Relaxed point defects in Mg3N2 (Ia-3)

Each is one defect in a periodic cell, named by the atoms that it adds and removes. Nearby atoms may have rearranged, and its site needn't be the most stable one. Unless it was free, the lattice is the bulk crystal's, which may come from another functional.

Co in place of one Mg atom (CoMg47N32, atomic moments summing to 2.8 μB), loosely relaxed in HSE06:
80
Lattice="0 0 -9.9319 0 9.9319 0 9.9319 0 0" pbc="T T T"
Mg 3.579 1.311 -8.966
Mg 6.345 3.656 -8.964
Mg 1.381 6.28 -8.96
Mg 8.557 8.618 -8.962
Mg 6.281 0.973 -8.554
Mg 8.964 1.379 -8.62
Mg 0.972 3.579 -8.621
Mg 3.656 3.996 -8.552
Mg 8.62 5.938 -8.561
Mg 5.94 6.348 -8.623
Mg 3.997 8.556 -8.621
Mg 1.312 8.966 -8.556
N 4.963 2.481 -7.757
N 0.002 7.45 -7.752
N 2.178 4.964 -7.452
N 7.145 4.972 -7.455
N 2.786 0.004 -7.447
N 7.754 9.93 -7.449
N 0.001 2.485 -7.14
N 4.964 7.451 -7.149
Mg 8.614 3.998 -6.355
Mg 1.309 0.976 -6.334
Mg 3.994 1.376 -6.282
Mg 5.939 3.589 -6.284
Mg 3.653 5.938 -6.345
Mg 0.97 6.344 -6.279
Mg 8.958 8.554 -6.278
Mg 6.279 8.962 -6.345
Mg 8.555 1.318 -5.935
Mg 1.371 3.656 -5.932
Mg 6.343 6.283 -5.941
Mg 3.584 8.618 -5.94
N 0.003 0.01 -4.956
N 4.959 0.003 -4.969
N 2.469 2.177 -4.962
N 7.448 2.786 -4.973
N -0.001 4.968 -4.97
N 4.967 4.965 -4.967
N 2.478 7.151 -4.967
N 7.452 7.756 -4.965
Mg 6.334 1.315 -3.998
Mg 3.585 3.656 -3.99
Mg 8.552 6.272 -3.997
Mg 1.379 8.635 -3.988
Co 0.964 1.378 -3.665
Mg 8.978 3.568 -3.672
Mg 3.992 6.349 -3.655
Mg 5.935 8.555 -3.658
Mg 3.625 0.982 -3.59
Mg 6.291 3.991 -3.591
Mg 1.313 5.951 -3.588
Mg 8.62 8.963 -3.58
N 4.963 2.484 -2.789
N 9.927 7.453 -2.789
N 7.14 -0.001 -2.487
N 2.786 4.97 -2.486
N 7.759 4.968 -2.482
N 2.185 9.921 -2.483
N 0.017 2.469 -2.206
N 4.971 7.451 -2.181
Mg 8.621 0.968 -1.386
Mg 1.322 3.995 -1.383
Mg 6.278 5.938 -1.384
Mg 3.658 8.959 -1.383
Mg 5.94 1.379 -1.319
Mg 3.996 3.587 -1.315
Mg 8.966 6.346 -1.314
Mg 0.974 8.55 -1.311
Mg 1.386 1.314 -1.012
Mg 8.551 3.651 -0.99
Mg 3.59 6.282 -0.975
Mg 6.35 8.619 -0.973
N 0 0.003 -0.008
N 4.968 0.002 -0.003
N 7.453 2.183 -0.004
N 2.484 2.789 -0.005
N 0.002 4.958 -0.007
N 4.965 4.967 -0.003
N 7.452 7.143 -0.007
N 2.487 7.753 -0.001

Co in place of one Mg atom (CoMg47N32, charge -1, atomic moments summing to 2 μB), loosely relaxed in HSE06:
80
Lattice="0 0 -9.9319 0 9.9319 0 9.9319 0 0" pbc="T T T"
N 2.491 7.752 -9.924
N 0.007 9.929 -9.924
N 4.972 9.923 -9.927
Mg 3.582 1.31 -8.975
Mg 6.352 3.647 -8.975
Mg 1.387 6.285 -8.963
Mg 8.561 8.618 -8.963
Mg 6.292 0.971 -8.564
Mg 8.981 1.378 -8.617
Mg 0.979 3.579 -8.619
Mg 3.659 3.993 -8.555
Mg 8.624 5.933 -8.555
Mg 5.942 6.346 -8.622
Mg 3.998 8.552 -8.619
Mg 1.315 8.982 -8.539
N 4.993 2.487 -7.793
N 0 7.445 -7.762
N 2.803 0 -7.451
N 2.183 4.981 -7.464
N 7.147 4.968 -7.457
N 7.76 9.928 -7.453
N 0.005 2.49 -7.137
N 4.975 7.449 -7.148
Mg 8.623 3.994 -6.357
Mg 4.049 1.382 -6.316
Mg 5.933 3.591 -6.285
Mg 3.661 5.941 -6.349
Mg 0.975 6.354 -6.285
Mg 8.957 8.539 -6.281
Mg 6.284 8.97 -6.343
Mg 1.371 1.013 -6.248
Mg 8.582 1.313 -5.92
Mg 1.397 3.657 -5.925
Mg 6.357 6.287 -5.939
Mg 3.587 8.626 -5.94
N 2.635 2.263 -5.109
N 7.443 2.786 -4.973
N 0.001 4.983 -4.978
N 4.995 4.994 -4.964
N 2.489 7.146 -4.968
N 7.449 7.761 -4.963
N 0.011 9.876 -5.01
N 4.958 9.922 -4.974
Mg 6.296 1.312 -3.997
Mg 3.614 3.674 -4.025
Mg 8.557 6.287 -3.993
Mg 1.392 8.653 -3.987
Mg 9.011 3.567 -3.678
Mg 4.003 6.359 -3.654
Mg 5.929 8.559 -3.65
Mg 3.494 1.03 -3.638
Mg 6.304 3.994 -3.59
Mg 1.319 5.954 -3.587
Mg 8.628 8.984 -3.559
Co 0.463 1.206 -3.48
N 4.96 2.496 -2.792
N 0.002 7.439 -2.786
N 2.796 4.978 -2.487
N 7.767 4.968 -2.484
N 2.2 9.881 -2.468
N 7.097 9.922 -2.475
N 4.977 7.436 -2.171
N 9.917 2.511 -2.125
Mg 8.616 0.941 -1.39
Mg 1.323 4.002 -1.382
Mg 6.286 5.933 -1.388
Mg 3.668 8.959 -1.393
Mg 5.919 1.373 -1.324
Mg 3.998 3.591 -1.327
Mg 8.972 6.343 -1.316
Mg 0.976 8.561 -1.319
Mg 1.399 1.311 -1.046
Mg 8.545 3.646 -0.978
Mg 3.591 6.285 -0.969
Mg 6.346 8.611 -0.97
N 7.451 2.169 -0.007
N 2.489 2.792 -0.014
N 0.002 4.965 -0.001
N 4.973 4.968 -0.005
N 7.456 7.137 -0.002

Co in place of one Mg atom (CoMg47N32, charge -3), relaxed in HSE06:
80
Lattice="0 0 -9.9319 0 9.9319 0 9.9319 0 0" pbc="T T T"
N 0.009 4.98 -9.925
N 7.456 7.142 -9.93
N 2.507 7.745 -9.907
N 0.018 9.928 -9.916
N 4.984 9.917 -9.907
Mg 3.583 1.31 -8.99
Mg 6.359 3.655 -8.989
Mg 1.384 6.292 -8.96
Mg 8.571 8.628 -8.971
Mg 6.304 0.979 -8.565
Mg 8.982 1.377 -8.621
Mg 0.984 3.581 -8.634
Mg 3.66 3.995 -8.564
Mg 8.63 5.939 -8.561
Mg 5.945 6.354 -8.624
Mg 4 8.562 -8.607
Mg 1.318 8.996 -8.533
N 4.994 2.498 -7.818
N 0.002 7.438 -7.772
N 2.824 0.011 -7.457
N 2.194 4.99 -7.468
N 7.142 4.988 -7.474
N 7.756 9.927 -7.454
N 0.012 2.507 -7.161
N 4.976 7.454 -7.152
Mg 8.6 3.989 -6.361
Mg 4.077 1.385 -6.329
Mg 5.9 3.619 -6.305
Mg 3.659 5.952 -6.342
Mg 0.976 6.365 -6.28
Mg 8.97 8.542 -6.294
Mg 6.292 8.978 -6.335
Mg 1.395 1.015 -6.213
Mg 1.375 3.652 -5.92
Mg 6.36 6.3 -5.939
Mg 3.583 8.637 -5.933
Mg 8.66 1.334 -5.81
N 2.688 2.304 -5.146
N 0.099 9.785 -5.098
N 7.361 2.829 -5.033
N 4.995 5.03 -4.965
N 9.925 4.993 -4.999
N 2.502 7.143 -4.965
N 7.451 7.76 -4.96
N 4.959 9.922 -4.977
Mg 6.31 1.322 -4.004
Mg 3.64 3.691 -4.031
Mg 8.565 6.274 -3.982
Mg 1.405 8.664 -3.971
Mg 9.067 3.415 -3.728
Mg 3.463 1.044 -3.648
Co 0.297 1.153 -3.577
Mg 6.326 4.006 -3.612
Mg 1.317 5.945 -3.595
Mg 4.001 6.37 -3.649
Mg 5.935 8.564 -3.642
Mg 8.665 9.049 -3.57
N 4.966 2.51 -2.785
N 0.018 7.415 -2.769
N 2.807 4.99 -2.486
N 7.755 4.974 -2.476
N 7.044 9.904 -2.459
N 2.253 9.854 -2.448
N 4.983 7.425 -2.161
N 0.037 2.55 -2.093
Mg 8.667 0.948 -1.491
Mg 1.324 4.009 -1.388
Mg 6.288 5.932 -1.387
Mg 3.692 8.954 -1.373
Mg 5.932 1.366 -1.325
Mg 4.004 3.6 -1.328
Mg 8.975 6.335 -1.315
Mg 0.977 8.589 -1.327
Mg 1.401 1.327 -1.131
Mg 8.576 3.632 -1.006
Mg 3.594 6.286 -0.966
Mg 6.351 8.614 -0.963
N 7.448 2.179 -0.015
N 2.511 2.798 -0.019
N 4.975 4.979 -0.002

Co in place of one Mg atom (CoMg47N32, charge -2, atomic moments summing to 1.3 μB), relaxed in HSE06:
80
Lattice="0 0 -9.9319 0 9.9319 0 9.9319 0 0" pbc="T T T"
N 0.005 4.967 -9.929
N 7.456 7.135 -9.929
N 2.505 7.734 -9.898
N 0.014 9.919 -9.918
N 4.988 9.909 -9.904
Mg 3.578 1.301 -8.985
Mg 6.356 3.65 -8.982
Mg 1.385 6.281 -8.952
Mg 8.567 8.618 -8.96
Mg 6.298 0.972 -8.558
Mg 8.982 1.374 -8.614
Mg 0.98 3.576 -8.628
Mg 3.657 3.991 -8.557
Mg 8.625 5.933 -8.558
Mg 5.94 6.347 -8.62
Mg 3.999 8.554 -8.601
Mg 1.316 8.982 -8.529
N 4.989 2.491 -7.812
N 9.93 7.441 -7.758
N 2.187 4.981 -7.461
N 7.137 4.982 -7.465
N 2.808 0.004 -7.446
N 7.758 9.927 -7.446
N 0.008 2.504 -7.153
N 4.974 7.451 -7.145
Mg 8.601 3.995 -6.364
Mg 4.065 1.384 -6.321
Mg 5.903 3.608 -6.296
Mg 3.654 5.949 -6.34
Mg 0.973 6.359 -6.278
Mg 8.962 8.549 -6.28
Mg 6.287 8.973 -6.334
Mg 1.379 1.023 -6.229
Mg 8.62 1.344 -5.865
Mg 1.376 3.654 -5.911
Mg 6.354 6.299 -5.936
Mg 3.584 8.631 -5.929
N 2.669 2.286 -5.132
N 7.372 2.812 -5.016
N 4.988 5.02 -4.961
N 9.918 4.998 -4.993
N 2.485 7.154 -4.962
N 7.449 7.764 -4.952
N 0.047 9.843 -5.043
N 4.957 9.92 -4.975
Mg 6.288 1.322 -4
Mg 3.624 3.682 -4.027
Mg 8.556 6.277 -3.986
Mg 1.399 8.676 -3.952
Mg 9.029 3.495 -3.718
Mg 3.474 1.033 -3.634
Co 0.256 1.234 -3.592
Mg 6.308 4 -3.604
Mg 1.312 5.953 -3.59
Mg 3.994 6.368 -3.646
Mg 5.924 8.563 -3.642
Mg 8.646 9.001 -3.547
N 4.96 2.504 -2.781
N 0.007 7.427 -2.768
N 2.795 4.983 -2.484
N 7.761 4.966 -2.48
N 7.071 9.911 -2.468
N 2.274 9.834 -2.431
N 4.99 7.421 -2.158
N 0.007 2.523 -2.123
Mg 8.641 0.936 -1.422
Mg 1.316 3.992 -1.392
Mg 6.287 5.924 -1.386
Mg 3.702 8.936 -1.362
Mg 5.924 1.362 -1.322
Mg 3.995 3.591 -1.324
Mg 8.974 6.335 -1.31
Mg 1 8.561 -1.311
Mg 1.403 1.303 -1.12
Mg 8.561 3.632 -0.997
Mg 3.592 6.276 -0.961
Mg 6.361 8.61 -0.963
N 7.449 2.169 -0.009
N 2.495 2.787 -0.019
N 4.973 4.968 -0.002
